Relaxed structures from a DFT study of an adlayer of EtCp on Si-terminated IrSi(011) (axes b < a < c)

They can include metastable forms and reference structures, such as a clean host or a free molecule. Learned potentials proposed many of the starting structures, and made any amorphous part.

A slab (C28H36Ir48Si48), relaxed in rev-vdW-DF2 with the first 48 atoms held:
160
Lattice="13.176 0 0 -5.5698 11.9409 0 0 0 27.5" pbc="T T F"
Si 6.923 2.416 6
Si -0.296 2.818 6
Si 2.237 5.401 6
Si 8.194 5.803 6
Si -2.449 8.386 6
Si 3.507 8.788 6
Si 6.04 11.371 6
Si -1.179 11.774 6
Ir 0.398 0.6 6.788
Ir 4.62 2.107 6.788
Ir 8.888 3.585 6.788
Ir -0.066 5.092 6.788
Ir 4.201 6.571 6.788
Ir 8.423 8.078 6.788
Ir -0.485 9.556 6.788
Ir 3.737 11.063 6.788
Ir 6.696 0.194 7.05
Ir 10.963 1.672 7.05
Ir 2.009 3.179 7.05
Ir 6.277 4.657 7.05
Ir -2.677 6.164 7.05
Ir 1.59 7.643 7.05
Ir 5.812 9.15 7.05
Ir -3.096 10.628 7.05
Si 2.703 0.961 7.837
Si 8.66 1.364 7.837
Si 11.193 3.947 7.837
Si 3.973 4.349 7.837
Si 6.506 6.932 7.837
Si -0.713 7.334 7.837
Si 1.82 9.917 7.837
Si 7.777 10.319 7.837
Si 12.434 0.724 8.916
Si 5.215 1.126 8.916
Si 7.747 3.709 8.916
Si 0.528 4.111 8.916
Si 3.061 6.694 8.916
Si 9.018 7.096 8.916
Si -1.625 9.68 8.916
Si 4.331 10.082 8.916
Ir 10.131 0.415 9.704
Ir 1.222 1.894 9.704
Ir 5.444 3.401 9.704
Ir 9.712 4.879 9.704
Ir 0.758 6.386 9.704
Ir 5.025 7.864 9.704
Ir -3.929 9.371 9.704
Ir 0.339 10.849 9.704
Ir 7.512 1.514 9.877
Ir -1.362 2.986 9.948
Ir 2.812 4.474 9.88
Ir 7.109 5.944 9.928
Ir -1.861 7.484 9.877
Ir 2.441 8.956 9.948
Ir 6.615 10.444 9.88
Ir -2.264 11.914 9.928
Si 3.494 2.282 10.675
Si 9.487 2.644 10.705
Si -1.205 5.288 10.675
Si 4.821 5.606 10.694
Si 7.298 8.253 10.675
Si 0.114 8.614 10.705
Si 2.598 11.259 10.675
Si -4.552 11.576 10.694
Si 0.059 1.942 11.882
Si 6.039 2.423 11.898
Si 8.571 4.988 11.896
Si 1.316 5.333 11.904
Si 3.862 7.912 11.882
Si -3.334 8.393 11.898
Si -0.802 10.959 11.896
Si 5.119 11.304 11.904
Ir 6.799 0.187 12.442
Ir 10.879 1.69 12.449
Ir -2.574 6.157 12.442
Ir 1.506 7.661 12.449
Ir 2.086 3.119 12.483
Ir 5.889 9.09 12.483
Ir 4.114 1.205 12.635
Ir 6.258 4.711 12.581
Ir 7.917 7.175 12.635
Ir -3.115 10.682 12.581
Ir 8.316 2.765 12.738
Ir -0.622 4.087 12.661
Ir 3.59 5.695 12.653
Ir -1.056 8.735 12.738
Ir 3.181 10.057 12.661
Ir 7.393 11.665 12.653
Si 8.966 0.539 13.503
Si 1.771 0.939 13.543
Si 4.28 3.481 13.535
Si -0.407 6.51 13.503
Si 5.574 6.91 13.543
Si 8.083 9.451 13.535
Si 10.282 3.932 13.566
Si 0.909 9.902 13.566
C 6.215 4.709 14.787
C -3.158 10.68 14.787
C -0.605 4.332 14.851
C 3.198 10.303 14.851
H 0.153 3.583 15.105
H 7.22 4.386 15.089
H 3.956 9.553 15.105
H -2.153 10.356 15.089
C 2.042 0.153 15.294
C 5.08 3.782 15.268
C 11.143 4.051 15.335
C -0.288 5.753 15.289
C 5.846 6.123 15.294
C -4.293 9.753 15.268
C 1.771 10.022 15.335
C 3.515 11.723 15.289
H 5.416 2.829 15.704
H 0.724 5.917 15.698
H -3.957 8.8 15.704
H 4.527 11.887 15.697
H 2.871 0.674 15.805
H 11.011 3.065 15.812
H 6.675 6.644 15.805
H 1.638 9.036 15.812
H -0.484 1.617 15.878
H 3.319 7.588 15.879
H 7.829 2.315 15.977
H -1.545 8.286 15.977
C 4.223 4.643 16.124
C 4.611 5.939 16.118
C 8.026 10.613 16.124
C -4.763 11.909 16.118
C 7.946 0.209 16.151
C -2.396 5.232 16.16
C -1.427 6.18 16.151
C 1.408 11.202 16.16
H 3.32 4.279 16.622
H 7.123 10.249 16.622
C 0.057 1.12 16.708
H 1.677 2.583 16.72
H 9.815 5.325 16.663
C 3.861 7.091 16.708
H 5.481 8.553 16.719
H 0.443 11.295 16.663
C 7.932 1.562 16.788
C -1.442 7.533 16.788
H 8.929 1.759 17.226
H -0.444 7.73 17.226
H 12.458 0.739 17.395
H 5.846 1.59 17.44
C 0.937 2.155 17.416
H 3.087 6.71 17.395
H -3.527 7.56 17.44
C 4.742 8.125 17.415
C 6.852 1.774 17.846
H 0.331 2.985 17.808
C -2.521 7.745 17.846
H 4.136 8.956 17.807
H 6.871 2.806 18.226
H -2.503 8.776 18.226
H 1.487 1.703 18.255
H 5.292 7.674 18.254
H 6.997 1.091 18.697
H -2.376 7.062 18.697

A slab (C28H36Ir48Si48), relaxed in rev-vdW-DF2 with the first 48 atoms held:
160
Lattice="13.176 0 0 -5.5698 11.9409 0 0 0 27.5" pbc="T T F"
Si 6.923 2.416 6
Si -0.296 2.818 6
Si 2.237 5.401 6
Si 8.194 5.803 6
Si -2.449 8.386 6
Si 3.507 8.788 6
Si 6.04 11.371 6
Si -1.179 11.774 6
Ir 0.398 0.6 6.788
Ir 4.62 2.107 6.788
Ir 8.888 3.585 6.788
Ir -0.066 5.092 6.788
Ir 4.201 6.571 6.788
Ir 8.423 8.078 6.788
Ir -0.485 9.556 6.788
Ir 3.737 11.063 6.788
Ir 6.696 0.194 7.05
Ir 10.963 1.672 7.05
Ir 2.009 3.179 7.05
Ir 6.277 4.657 7.05
Ir -2.677 6.164 7.05
Ir 1.59 7.643 7.05
Ir 5.812 9.15 7.05
Ir -3.096 10.628 7.05
Si 2.703 0.961 7.837
Si 8.66 1.364 7.837
Si 11.193 3.947 7.837
Si 3.973 4.349 7.837
Si 6.506 6.932 7.837
Si -0.713 7.334 7.837
Si 1.82 9.917 7.837
Si 7.777 10.319 7.837
Si 12.434 0.724 8.916
Si 5.215 1.126 8.916
Si 7.747 3.709 8.916
Si 0.528 4.111 8.916
Si 3.061 6.694 8.916
Si 9.018 7.096 8.916
Si -1.625 9.68 8.916
Si 4.331 10.082 8.916
Ir 10.131 0.415 9.704
Ir 1.222 1.894 9.704
Ir 5.444 3.401 9.704
Ir 9.712 4.879 9.704
Ir 0.758 6.386 9.704
Ir 5.025 7.864 9.704
Ir -3.929 9.371 9.704
Ir 0.339 10.849 9.704
Ir 7.51 1.514 9.876
Ir 11.794 2.956 9.892
Ir 2.815 4.477 9.881
Ir 7.116 5.95 9.937
Ir -1.859 7.468 9.931
Ir 2.448 8.958 9.944
Ir 6.617 10.446 9.882
Ir -2.267 11.912 9.922
Si 3.489 2.282 10.663
Si 9.501 2.639 10.703
Si -1.196 5.25 10.701
Si 4.828 5.608 10.695
Si 7.291 8.257 10.691
Si 0.143 8.606 10.68
Si 2.606 11.26 10.674
Si -4.561 11.588 10.7
Si 0.056 1.994 11.904
Si 6.044 2.432 11.887
Si 8.589 5.001 11.895
Si 1.344 5.363 11.891
Si 3.877 7.925 11.882
Si -3.337 8.402 11.885
Si -0.802 10.965 11.88
Si 5.126 11.333 11.918
Ir 6.793 0.189 12.428
Ir 10.899 1.723 12.49
Ir 2.086 3.144 12.478
Ir 1.524 7.679 12.46
Ir 5.893 9.113 12.51
Ir 4.112 1.211 12.616
Ir 6.267 4.727 12.601
Ir -2.609 6.184 12.576
Ir -3.109 10.687 12.567
Ir 8.31 2.765 12.711
Ir -0.583 4.196 12.669
Ir 3.606 5.703 12.653
Ir 7.91 7.199 12.663
Ir -1.045 8.733 12.674
Ir 3.187 10.073 12.67
Ir 7.406 11.693 12.672
Si 8.954 0.553 13.505
Si 1.782 0.962 13.543
Si 4.296 3.471 13.507
Si -0.307 6.491 13.542
Si 8.098 9.479 13.549
Si 10.314 3.879 13.566
Si 5.572 6.923 13.559
Si 0.904 9.901 13.552
C 6.166 4.727 14.82
C -2.589 6.161 14.782
C -3.107 10.695 14.767
C 3.163 10.328 14.861
H 7.174 4.44 15.143
H 9.821 6.89 15.078
H 3.928 9.589 15.133
H -2.108 10.344 15.057
C 2.139 0.178 15.284
C 5.055 3.752 15.252
C 10.313 4.734 15.305
C 5.718 6.128 15.32
C -1.17 6.516 15.284
C -4.258 9.804 15.274
C 1.733 10.029 15.33
C 3.454 11.756 15.297
H 2.998 0.699 15.743
H 5.401 2.809 15.697
H -1.078 7.53 15.712
H 3.301 7.649 15.668
H -3.936 8.859 15.746
H 4.455 11.93 15.723
H 9.329 4.609 15.792
H 1.608 9.039 15.8
H 6.48 6.651 15.926
H 7.748 2.331 16.012
C 4.096 4.573 16.026
C 4.409 5.888 16.022
H 6.143 9.857 16.05
C 0.95 0.007 16.157
C 7.871 0.222 16.154
H 11.615 2.286 16.184
C -1.702 4.404 16.191
C -0.787 5.4 16.181
C 8.089 10.679 16.156
C 1.349 11.2 16.157
H 3.162 4.171 16.43
C 3.525 6.984 16.524
H 0.489 0.84 16.687
H 0.164 5.379 16.715
H 0.383 11.274 16.66
C 7.831 1.563 16.811
H 2.558 6.551 16.83
C 6.873 10.142 16.837
C 11.568 3.108 16.929
H 8.813 1.752 17.279
H 7.142 9.189 17.332
H 11.488 0.087 17.37
H 5.729 1.562 17.418
H 0.529 3.095 17.366
H 5.093 8.223 17.402
H 10.621 2.945 17.477
C 4.114 7.805 17.674
C 6.725 1.749 17.847
C 6.219 11.082 17.845
C -0.432 3.019 17.898
H 3.452 8.644 17.939
H 6.726 2.775 18.242
H 5.318 10.628 18.281
H -0.441 2.068 18.447
H -0.471 3.833 18.637
H 4.254 7.181 18.569
H 6.859 1.055 18.69
H 6.912 11.325 18.664

A slab (C28H36Ir48Si48), relaxed in rev-vdW-DF2 with the first 48 atoms held:
160
Lattice="13.176 0 0 -5.5698 11.9409 0 0 0 27.5" pbc="T T F"
Si 6.923 2.416 6
Si -0.296 2.818 6
Si 2.237 5.401 6
Si 8.194 5.803 6
Si -2.449 8.386 6
Si 3.507 8.788 6
Si 6.04 11.371 6
Si -1.179 11.774 6
Ir 0.398 0.6 6.788
Ir 4.62 2.107 6.788
Ir 8.888 3.585 6.788
Ir -0.066 5.092 6.788
Ir 4.201 6.571 6.788
Ir 8.423 8.078 6.788
Ir -0.485 9.556 6.788
Ir 3.737 11.063 6.788
Ir 6.696 0.194 7.05
Ir 10.963 1.672 7.05
Ir 2.009 3.179 7.05
Ir 6.277 4.657 7.05
Ir -2.677 6.164 7.05
Ir 1.59 7.643 7.05
Ir 5.812 9.15 7.05
Ir -3.096 10.628 7.05
Si 2.703 0.961 7.837
Si 8.66 1.364 7.837
Si 11.193 3.947 7.837
Si 3.973 4.349 7.837
Si 6.506 6.932 7.837
Si -0.713 7.334 7.837
Si 1.82 9.917 7.837
Si 7.777 10.319 7.837
Si 12.434 0.724 8.916
Si 5.215 1.126 8.916
Si 7.747 3.709 8.916
Si 0.528 4.111 8.916
Si 3.061 6.694 8.916
Si 9.018 7.096 8.916
Si -1.625 9.68 8.916
Si 4.331 10.082 8.916
Ir 10.131 0.415 9.704
Ir 1.222 1.894 9.704
Ir 5.444 3.401 9.704
Ir 9.712 4.879 9.704
Ir 0.758 6.386 9.704
Ir 5.025 7.864 9.704
Ir -3.929 9.371 9.704
Ir 0.339 10.849 9.704
Ir 7.512 1.514 9.876
Ir -1.363 2.986 9.947
Ir 2.812 4.476 9.876
Ir 7.11 5.947 9.934
Ir -1.861 7.484 9.878
Ir 2.442 8.956 9.948
Ir 6.614 10.442 9.885
Ir -2.265 11.912 9.922
Si 3.496 2.283 10.658
Si 9.484 2.647 10.704
Si -1.207 5.289 10.676
Si 4.824 5.606 10.696
Si 7.295 8.252 10.693
Si 0.116 8.611 10.704
Si 2.601 11.257 10.675
Si -4.553 11.575 10.691
Si 0.056 1.942 11.879
Si 6.044 2.429 11.892
Si 8.564 4.998 11.904
Si 1.311 5.333 11.901
Si 3.865 7.91 11.884
Si -3.34 8.39 11.904
Si -0.799 10.948 11.89
Si 5.12 11.301 11.908
Ir 6.797 0.186 12.434
Ir 10.874 1.689 12.443
Ir -2.575 6.154 12.448
Ir 2.087 3.116 12.461
Ir 1.505 7.659 12.451
Ir 5.887 9.094 12.507
Ir 4.117 1.197 12.607
Ir 6.254 4.722 12.601
Ir 3.583 5.691 12.646
Ir -3.112 10.68 12.568
Ir 8.312 2.769 12.739
Ir -0.622 4.082 12.659
Ir 7.914 7.185 12.664
Ir -1.058 8.729 12.735
Ir 3.178 10.053 12.664
Ir 7.397 11.671 12.655
Si 8.957 0.541 13.494
Si 1.782 0.946 13.532
Si 4.281 3.465 13.506
Si -0.407 6.503 13.507
Si 10.283 3.924 13.566
Si 5.558 6.909 13.564
Si 8.087 9.47 13.552
Si 0.906 9.901 13.564
C 6.165 4.718 14.817
C -3.121 10.699 14.769
C -0.594 4.307 14.852
C 3.184 10.307 14.854
H 0.169 3.56 15.108
H 7.176 4.435 15.135
H 3.94 9.559 15.127
H -2.126 10.339 15.063
C 5.057 3.739 15.249
C 2.141 0.187 15.278
C 11.158 4.01 15.333
C -0.295 5.732 15.29
C 5.718 6.115 15.325
C -4.283 9.822 15.275
C 1.754 10.03 15.336
C 3.498 11.732 15.28
H 3.01 0.705 15.722
H 5.408 2.791 15.683
H 0.712 5.907 15.704
H -3.972 8.871 15.737
H 4.508 11.901 15.684
H 11.033 3.014 15.792
H 3.284 7.62 15.762
H 1.619 9.047 15.818
H 6.49 6.64 15.915
H 7.814 2.327 15.972
C 4.113 4.553 16.05
H -1.586 8.247 15.957
C 7.932 0.22 16.145
C 4.426 5.868 16.054
C -1.441 6.145 16.149
H 6.132 9.9 16.082
C 0.961 0.031 16.167
C -2.395 5.182 16.162
C 8.082 10.709 16.165
C 1.393 11.214 16.158
H 3.192 4.145 16.478
C 3.562 6.957 16.603
H 0.517 0.87 16.707
H 9.815 5.262 16.664
H 0.43 11.307 16.664
C 7.922 1.573 16.782
C -1.484 7.502 16.775
C 6.866 10.195 16.861
H 2.621 6.514 16.97
H 8.922 1.769 17.213
H -0.498 7.718 17.228
H 11.513 0.166 17.366
H 9.596 7.5 17.39
H 5.162 8.218 17.382
H 7.13 9.251 17.375
H 5.841 1.601 17.45
C 4.209 7.786 17.715
C 6.85 1.784 17.848
C -2.585 7.707 17.813
C 6.223 11.16 17.853
H 3.552 8.615 18.021
H 6.873 2.814 18.23
H -2.59 8.742 18.183
H 5.311 10.727 18.289
H 4.414 7.163 18.599
H 7.002 1.099 18.696
H -2.445 7.034 18.672
H 6.915 11.401 18.674

A slab (C28H36Ir48Si48), relaxed in rev-vdW-DF2 with the first 48 atoms held:
160
Lattice="13.176 0 0 -5.5698 11.9409 0 0 0 27.5" pbc="T T F"
Si 6.923 2.416 6
Si -0.296 2.818 6
Si 2.237 5.401 6
Si 8.194 5.803 6
Si -2.449 8.386 6
Si 3.507 8.788 6
Si 6.04 11.371 6
Si -1.179 11.774 6
Ir 0.398 0.6 6.788
Ir 4.62 2.107 6.788
Ir 8.888 3.585 6.788
Ir -0.066 5.092 6.788
Ir 4.201 6.571 6.788
Ir 8.423 8.078 6.788
Ir -0.485 9.556 6.788
Ir 3.737 11.063 6.788
Ir 6.696 0.194 7.05
Ir 10.963 1.672 7.05
Ir 2.009 3.179 7.05
Ir 6.277 4.657 7.05
Ir -2.677 6.164 7.05
Ir 1.59 7.643 7.05
Ir 5.812 9.15 7.05
Ir -3.096 10.628 7.05
Si 2.703 0.961 7.837
Si 8.66 1.364 7.837
Si 11.193 3.947 7.837
Si 3.973 4.349 7.837
Si 6.506 6.932 7.837
Si -0.713 7.334 7.837
Si 1.82 9.917 7.837
Si 7.777 10.319 7.837
Si 12.434 0.724 8.916
Si 5.215 1.126 8.916
Si 7.747 3.709 8.916
Si 0.528 4.111 8.916
Si 3.061 6.694 8.916
Si 9.018 7.096 8.916
Si -1.625 9.68 8.916
Si 4.331 10.082 8.916
Ir 10.131 0.415 9.704
Ir 1.222 1.894 9.704
Ir 5.444 3.401 9.704
Ir 9.712 4.879 9.704
Ir 0.758 6.386 9.704
Ir 5.025 7.864 9.704
Ir -3.929 9.371 9.704
Ir 0.339 10.849 9.704
Ir 7.521 1.519 9.928
Ir -1.375 2.965 9.897
Ir 2.824 4.498 9.877
Ir 7.109 5.939 9.882
Ir -1.87 7.457 9.887
Ir 2.43 8.938 9.934
Ir 6.636 10.445 9.931
Ir 3.333 0.003 9.951
Si 3.488 2.302 10.675
Si 9.508 2.656 10.713
Si -1.186 5.25 10.693
Si 4.813 5.629 10.691
Si 7.301 8.225 10.704
Si 0.139 8.594 10.686
Si 2.602 11.238 10.687
Si -4.541 11.591 10.693
Si 5.203 11.347 11.848
Si 0.067 1.999 11.9
Si 5.997 2.366 11.918
Si 8.537 4.952 11.887
Si 1.345 5.403 11.892
Si 3.908 7.985 11.888
Si -3.348 8.328 11.891
Si -0.807 10.909 11.882
Ir 2.103 3.156 12.432
Ir 6.775 0.134 12.527
Ir 10.905 1.745 12.478
Ir 6.175 4.707 12.468
Ir -2.6 6.112 12.486
Ir -3.16 10.646 12.464
Ir 1.579 7.705 12.561
Ir 5.9 9.155 12.579
Ir 4.074 1.11 12.673
Ir 8.243 2.721 12.747
Ir -0.552 4.192 12.683
Ir 3.607 5.746 12.692
Ir 7.904 7.15 12.669
Ir -1.084 8.685 12.651
Ir 3.246 10.186 12.665
Ir 7.446 11.708 12.693
Si 9.05 0.511 13.382
Si 4.248 3.541 13.513
Si 10.36 3.892 13.511
Si -0.401 6.489 13.535
Si 0.885 9.885 13.546
Si 1.787 0.93 13.558
Si 5.61 6.864 13.563
Si 8.194 9.439 13.559
C 1.54 7.696 14.767
C 5.917 9.158 14.778
C 4.066 1.36 14.864
H 7.589 4.32 14.896
C 8.309 3.512 15.026
H 2.532 7.33 15.064
H 5.203 9.944 15.064
H 4.84 0.633 15.151
C 2.643 1.021 15.329
C 4.314 2.803 15.306
C 0.38 6.814 15.266
C 5.54 7.755 15.29
C 1.23 9.119 15.294
C 7.353 9.412 15.305
H 7.002 1.749 15.402
C 7.992 2.199 15.428
C 9.75 3.755 15.378
H -0.909 2.435 15.569
H 0.693 5.853 15.702
H 4.521 7.684 15.713
H 2.101 9.635 15.736
H 2.542 0.016 15.774
H 5.294 3.005 15.769
H 7.492 10.404 15.767
H 10.009 4.695 15.882
C 9.164 1.591 16
C 10.205 2.5 16.002
H 2.977 5.277 16.019
H -2.41 6.95 16.143
H 11.632 0.105 16.25
C 2.23 2.172 16.168
C 3.142 3.17 16.157
C 6.629 7.364 16.234
C -0.42 7.682 16.183
C 7.634 8.267 16.211
C 0.062 8.945 16.197
H 9.206 0.575 16.394
C 11.607 2.264 16.446
H 6.314 5.266 16.356
H 1.268 2.219 16.676
C 3.043 4.506 16.816
H 8.562 8.182 16.778
H -0.374 9.774 16.758
C -1.623 7.158 16.9
C 11.854 0.869 17.011
C 6.526 6.11 17.041
H -1.283 3.042 17.181
H -0.274 0.741 17.319
H 0.918 4.451 17.321
H 3.996 4.718 17.331
H 8.65 5.718 17.32
H -1.374 6.173 17.34
H -2.508 9.042 17.554
H 5.619 6.187 17.671
C 1.886 4.66 17.801
H 11.221 0.67 17.889
C 7.73 5.786 17.918
C -2.169 8.086 17.982
H 1.845 5.683 18.203
H 7.593 4.824 18.434
H -3.021 7.63 18.504
H 1.995 3.963 18.646
H 7.882 6.562 18.683
H -1.395 8.312 18.731

A slab (C35H45Ir48Si48), relaxed in rev-vdW-DF2 with the first 48 atoms held:
176
Lattice="13.176 0 0 -5.5698 11.9409 0 0 0 27.5" pbc="T T F"
Si 6.923 2.416 6
Si -0.296 2.818 6
Si 2.237 5.401 6
Si 8.194 5.803 6
Si -2.449 8.386 6
Si 3.507 8.788 6
Si 6.04 11.371 6
Si -1.179 11.774 6
Ir 0.398 0.6 6.788
Ir 4.62 2.107 6.788
Ir 8.888 3.585 6.788
Ir -0.066 5.092 6.788
Ir 4.201 6.571 6.788
Ir 8.423 8.078 6.788
Ir -0.485 9.556 6.788
Ir 3.737 11.063 6.788
Ir 6.696 0.194 7.05
Ir 10.963 1.672 7.05
Ir 2.009 3.179 7.05
Ir 6.277 4.657 7.05
Ir -2.677 6.164 7.05
Ir 1.59 7.643 7.05
Ir 5.812 9.15 7.05
Ir -3.096 10.628 7.05
Si 2.703 0.961 7.837
Si 8.66 1.364 7.837
Si 11.193 3.947 7.837
Si 3.973 4.349 7.837
Si 6.506 6.932 7.837
Si -0.713 7.334 7.837
Si 1.82 9.917 7.837
Si 7.777 10.319 7.837
Si 12.434 0.724 8.916
Si 5.215 1.126 8.916
Si 7.747 3.709 8.916
Si 0.528 4.111 8.916
Si 3.061 6.694 8.916
Si 9.018 7.096 8.916
Si -1.625 9.68 8.916
Si 4.331 10.082 8.916
Ir 10.131 0.415 9.704
Ir 1.222 1.894 9.704
Ir 5.444 3.401 9.704
Ir 9.712 4.879 9.704
Ir 0.758 6.386 9.704
Ir 5.025 7.864 9.704
Ir -3.929 9.371 9.704
Ir 0.339 10.849 9.704
Ir 7.511 1.494 9.928
Ir -1.374 2.953 9.884
Ir 2.842 4.512 9.934
Ir 7.131 5.955 9.876
Ir -1.859 7.473 9.933
Ir 2.428 8.922 9.884
Ir 6.626 10.45 9.892
Ir -2.258 11.917 9.885
Si 3.52 2.246 10.692
Si 9.53 2.636 10.675
Si -1.207 5.258 10.695
Si 4.863 5.626 10.672
Si 7.316 8.23 10.706
Si 0.153 8.611 10.693
Si 2.61 11.221 10.697
Si -4.541 11.581 10.698
Si 0.067 1.994 11.906
Si 6.02 2.414 11.904
Si 8.589 5.02 11.898
Si 1.302 5.389 11.878
Si 3.874 7.957 11.912
Si -3.335 8.423 11.918
Si -0.8 10.989 11.909
Si 5.152 11.36 11.9
Ir 2.095 3.165 12.406
Ir 6.234 4.75 12.433
Ir 10.909 1.741 12.496
Ir 1.53 7.711 12.505
Ir 5.911 9.133 12.474
Ir -3.138 10.746 12.508
Ir 6.758 0.206 12.577
Ir 8.293 2.754 12.627
Ir -0.588 4.191 12.649
Ir -2.603 6.194 12.595
Ir 4.093 1.254 12.742
Ir 3.542 5.674 12.664
Ir 7.941 7.227 12.724
Ir -1.07 8.73 12.667
Ir 3.235 10.17 12.659
Ir 7.41 11.7 12.673
Si 9.059 0.535 13.545
Si 10.28 3.878 13.524
Si 5.663 6.879 13.495
Si 0.929 9.849 13.537
Si 1.771 0.927 13.588
Si 4.339 3.534 13.558
Si -0.318 6.481 13.562
Si 8.134 9.513 13.617
C 6.788 0.17 14.779
C -2.566 6.131 14.81
C 3.774 5.772 14.857
H 6.035 0.911 15.071
H 1.522 2.649 15.143
H 2.777 6.158 15.106
H 9.909 6.916 15.123
C 8.214 0.481 15.293
C 4.101 4.36 15.334
C 10.203 4.718 15.262
C -1.118 6.33 15.325
C 4.942 6.642 15.276
C 0.903 10.687 15.271
C 1.544 1.572 15.418
H -2.15 8.915 15.415
C 8.087 9.816 15.536
H -4.965 10.914 15.552
H 9.184 4.647 15.674
H 4.684 7.625 15.694
H 5.821 9.743 15.742
H -0.088 10.577 15.74
H 12.503 1.347 15.844
H 8.323 1.47 15.774
H 3.27 3.837 15.835
H -0.956 7.276 15.864
H 2.276 8.192 15.938
H 3.734 1.365 16.039
H 6.378 2.648 16.002
C -1.858 4.247 16.117
C 5.351 4.489 16.136
C -0.811 5.106 16.13
C 5.81 5.762 16.097
C 6.785 9.41 16.127
C 2.06 10.287 16.126
H -2.467 10.504 16.055
C 3.007 11.254 16.138
C 0.344 1.214 16.214
H 1.316 5.187 16.183
C 2.687 1.237 16.31
C -2.596 9.434 16.292
C -4.059 9.151 16.388
H 6.739 6.108 16.547
H 11.322 3.272 16.61
H 3.962 11.179 16.658
C 5.988 3.311 16.798
C 2.128 8.932 16.753
C 0.484 4.9 16.851
H 0.609 3.828 17.077
C 7.028 8.568 17.169
H 1.138 8.683 17.173
H 5.205 2.721 17.309
H 7.935 4.175 17.291
C 8.46 8.403 17.329
C 0.735 0.726 17.43
H 4.197 9.013 17.442
H 11.18 0.211 17.451
C 2.193 0.733 17.474
H -0.78 9.371 17.499
C -1.84 9.091 17.573
C 7.11 3.637 17.781
H -1.889 8.016 17.804
H 6.28 8.096 17.806
C 3.198 8.762 17.826
H 0.444 6.782 17.977
H 8.929 7.813 18.117
H 7.525 2.716 18.215
C 0.585 5.706 18.154
H 3.23 7.724 18.189
H 2.783 0.379 18.322
C 11.576 0.568 18.413
H -2.271 9.633 18.429
C 13.053 0.213 18.546
H 11.421 1.657 18.458
H 6.744 4.268 18.604
H 1.571 5.566 18.624
H 7.596 11.054 18.592
H 3.001 9.421 18.685
H -0.185 5.38 18.868
H 10.98 0.105 19.213
H 0.273 0.592 19.506
